Relaxed structures: P-3m1 MgBr2(0001) on Cmcm Ta3N5(001)

6 cells of MgBr2(0001) on 4 of Ta3N5(001), with [11-20] along [100]; the film is strained by +3.1% and +1.3% in the plane and −1.2% along its normal. The learned potential PET-MAD placed the film on the substrate, for up to three pairs of terminations. DFT then relaxed up to 6 Å on each side of the interface, with the rest of the substrate held and the rest of the film rigid, and the same atoms of each slab alone.

The interface (36 Br, 18 Mg, 100 N and 60 Ta atoms), relaxed in r2SCAN+rVV10:
214
Lattice="3.874 0 0 0 20.4808 0 0 0 56" pbc="T T F"
N 1.934 2.02 6.812
N 3.871 7.14 6.812
N 1.934 12.26 6.812
N 3.871 17.38 6.812
Ta 3.871 1.461 7.078
Ta 1.934 6.581 7.078
Ta 3.871 11.702 7.078
Ta 1.934 16.822 7.078
N 1.935 4.817 7.535
N 3.872 9.937 7.535
N 1.935 15.057 7.535
N 3.872 20.177 7.535
Ta 1.936 3.241 8.638
Ta 3.873 8.361 8.638
Ta 1.936 13.481 8.638
Ta 3.873 18.601 8.638
N 3.873 2.507 8.747
N 1.936 7.627 8.747
N 3.873 12.748 8.747
N 1.936 17.868 8.747
N 1.939 4.658 10.146
N 0.002 9.778 10.146
N 1.939 14.898 10.146
N 0.002 20.018 10.146
N 1.937 1.987 10.549
N 3.873 7.107 10.549
N 1.937 12.227 10.549
N 3.873 17.347 10.549
Ta 0.002 1.381 10.747
Ta 1.94 6.501 10.747
Ta 0.002 11.621 10.747
Ta 1.94 16.741 10.747
Ta 1.937 3.752 11.959
Ta 0 8.872 11.959
Ta 1.937 13.992 11.959
Ta 0 19.112 11.959
N 0 3.158 12.099
N 1.937 8.278 12.099
N 0 13.398 12.099
N 1.937 18.518 12.099
N 0 0.482 12.567
N 1.937 5.602 12.567
N 0 10.722 12.567
N 1.937 15.842 12.567
Ta 0 2.016 13.911
N 1.937 2.694 13.911
Ta 1.937 7.136 13.911
N 0 7.814 13.911
Ta 0 12.257 13.911
N 1.937 12.934 13.911
Ta 1.937 17.377 13.911
N 0 18.054 13.911
N 0 0.482 15.255
N 1.937 5.602 15.255
N 0 10.722 15.255
N 1.937 15.842 15.255
N 0 3.158 15.722
N 1.937 8.278 15.722
N 0 13.398 15.722
N 1.937 18.518 15.722
Ta 1.937 3.752 15.862
Ta 0 8.872 15.862
Ta 1.937 13.992 15.862
Ta 0 19.112 15.862
Ta 0 1.369 17.095
Ta 1.937 6.489 17.095
Ta 0 11.609 17.095
Ta 1.937 16.729 17.095
N 1.937 1.963 17.235
N 0 7.083 17.235
N 1.937 12.203 17.235
N 0 17.323 17.235
N 1.937 4.639 17.703
N 0 9.759 17.703
N 1.937 14.879 17.703
N 0 19.999 17.703
N 0 2.426 19.047
Ta 1.937 3.104 19.047
N 1.937 7.547 19.047
Ta 0 8.224 19.047
N 0 12.667 19.047
Ta 1.937 13.344 19.047
N 1.937 17.787 19.047
Ta 0 18.464 19.047
N 1.937 4.639 20.391
N 0 9.759 20.391
N 1.937 14.879 20.391
N 0 19.999 20.391
N 1.937 1.963 20.858
N 0 7.083 20.858
N 1.937 12.203 20.858
N 0 17.323 20.858
Ta 0 1.369 20.998
Ta 1.937 6.489 20.998
Ta 0 11.609 20.998
Ta 1.937 16.729 20.998
Ta 1.937 3.752 22.231
Ta 0 8.872 22.231
Ta 1.937 13.992 22.231
Ta 0 19.112 22.231
N 0 3.158 22.371
N 1.937 8.278 22.371
N 0 13.398 22.371
N 1.937 18.518 22.371
N 0 0.482 22.839
N 1.937 5.602 22.839
N 0 10.722 22.839
N 1.937 15.842 22.839
Ta 0 2.016 24.183
N 1.937 2.694 24.183
Ta 1.937 7.136 24.183
N 0 7.814 24.183
Ta 0 12.257 24.183
N 1.937 12.934 24.183
Ta 1.937 17.377 24.183
N 0 18.054 24.183
N 0 0.482 25.527
N 1.937 5.602 25.527
N 0 10.722 25.527
N 1.937 15.842 25.527
N 0 3.158 25.994
N 1.937 8.278 25.994
N 0 13.398 25.994
N 1.937 18.518 25.994
Ta 1.937 3.752 26.134
Ta 0 8.872 26.134
Ta 1.937 13.992 26.134
Ta 0 19.112 26.134
Ta 3.861 1.391 27.336
Ta 1.932 6.514 27.337
Ta 0.013 11.632 27.336
Ta 1.942 16.754 27.337
N 1.919 1.975 27.538
N 3.87 7.099 27.549
N 1.954 12.216 27.538
N 0.004 17.339 27.549
N 1.915 4.656 27.942
N 1.959 14.896 27.942
N 3.871 9.776 27.953
N 0.003 20.016 27.953
N 3.829 2.488 29.338
N 0.045 12.728 29.338
Ta 1.891 3.245 29.416
N 1.932 7.622 29.359
Ta 3.873 8.383 29.44
Ta 1.983 13.485 29.416
N 1.941 17.862 29.359
Ta 0 18.624 29.439
N 1.931 4.785 30.583
N 0.05 9.908 30.63
N 1.943 15.026 30.583
N 3.824 20.148 30.63
Ta 3.811 1.46 31.021
Ta 1.928 6.561 31.02
Ta 0.063 11.7 31.021
Ta 1.946 16.801 31.02
N 1.865 2.008 31.206
N 3.862 7.11 31.244
N 2.009 12.249 31.206
N 0.012 17.351 31.244
Br 1.175 5.347 33.971
Br 2.812 8.814 33.994
Br 2.699 15.589 33.97
Br 1.061 19.056 33.994
Br 3.22 1.906 34.056
Br 0.653 12.146 34.055
Mg 0.954 7.655 35.419
Mg 2.92 17.896 35.419
Mg 1.174 0.759 35.535
Mg 3.105 4.239 35.465
Mg 2.699 10.998 35.534
Mg 0.768 14.48 35.463
Br 1.187 3.095 36.934
Br 2.984 6.496 36.914
Br 2.687 13.335 36.932
Br 0.889 16.737 36.913
Br 0.828 9.887 36.993
Br 3.045 20.128 36.994
Br 2.905 1.898 40.19
Br 0.968 5.311 40.19
Br 2.905 8.725 40.19
Br 0.968 12.138 40.19
Br 2.905 15.552 40.19
Br 0.968 18.965 40.19
Mg 0.969 0.762 41.659
Mg 2.906 4.176 41.659
Mg 0.969 7.589 41.659
Mg 2.906 11.002 41.659
Mg 0.969 14.416 41.659
Mg 2.906 17.829 41.659
Br 0.97 3.038 43.127
Br 2.907 6.452 43.127
Br 0.97 9.865 43.127
Br 2.907 13.278 43.127
Br 0.97 16.692 43.127
Br 2.907 20.105 43.127
Br 2.903 1.889 46.349
Br 0.966 5.302 46.349
Br 2.903 8.716 46.349
Br 0.966 12.129 46.349
Br 2.903 15.543 46.349
Br 0.966 18.956 46.349
Mg 0.964 0.753 47.816
Mg 2.901 4.167 47.816
Mg 0.964 7.58 47.816
Mg 2.901 10.993 47.816
Mg 0.964 14.407 47.816
Mg 2.901 17.82 47.816
Br 0.966 3.027 49.289
Br 2.903 6.441 49.289
Br 0.966 9.854 49.289
Br 2.903 13.268 49.289
Br 0.966 16.681 49.289
Br 2.903 20.095 49.289

The strained slab of P-3m1 MgBr2(0001) alone (36 Br and 18 Mg atoms), relaxed in r2SCAN+rVV10:
54
Lattice="3.874 0 0 0 20.4808 0 0 0 28.8" pbc="T T F"
Br 2.909 1.901 6.76
Br 0.973 5.314 6.76
Br 2.909 8.728 6.76
Br 0.973 12.141 6.76
Br 2.909 15.555 6.76
Br 0.973 18.968 6.76
Mg 0.972 0.764 8.236
Mg 2.909 4.178 8.236
Mg 0.972 7.591 8.236
Mg 2.909 11.005 8.236
Mg 0.972 14.418 8.236
Mg 2.909 17.832 8.236
Br 0.973 3.039 9.702
Br 2.91 6.452 9.702
Br 0.973 9.866 9.702
Br 2.91 13.279 9.702
Br 0.973 16.693 9.702
Br 2.91 20.106 9.702
Br 2.911 1.891 12.942
Br 0.974 5.304 12.942
Br 2.911 8.718 12.942
Br 0.974 12.131 12.942
Br 2.911 15.545 12.942
Br 0.974 18.958 12.942
Mg 0.975 0.755 14.41
Mg 2.912 4.169 14.41
Mg 0.975 7.582 14.41
Mg 2.912 10.996 14.41
Mg 0.975 14.409 14.41
Mg 2.912 17.823 14.41
Br 0.976 3.031 15.878
Br 2.913 6.445 15.878
Br 0.976 9.858 15.878
Br 2.913 13.272 15.878
Br 0.976 16.685 15.878
Br 2.913 20.099 15.878
Br 2.909 1.882 19.101
Br 0.972 5.296 19.101
Br 2.909 8.709 19.101
Br 0.972 12.123 19.101
Br 2.909 15.536 19.101
Br 0.972 18.949 19.101
Mg 0.971 0.746 20.567
Mg 2.908 4.16 20.567
Mg 0.971 7.573 20.567
Mg 2.908 10.987 20.567
Mg 0.971 14.4 20.567
Mg 2.908 17.814 20.567
Br 0.972 3.02 22.04
Br 2.909 6.434 22.04
Br 0.972 9.847 22.04
Br 2.909 13.261 22.04
Br 0.972 16.674 22.04
Br 2.909 20.088 22.04
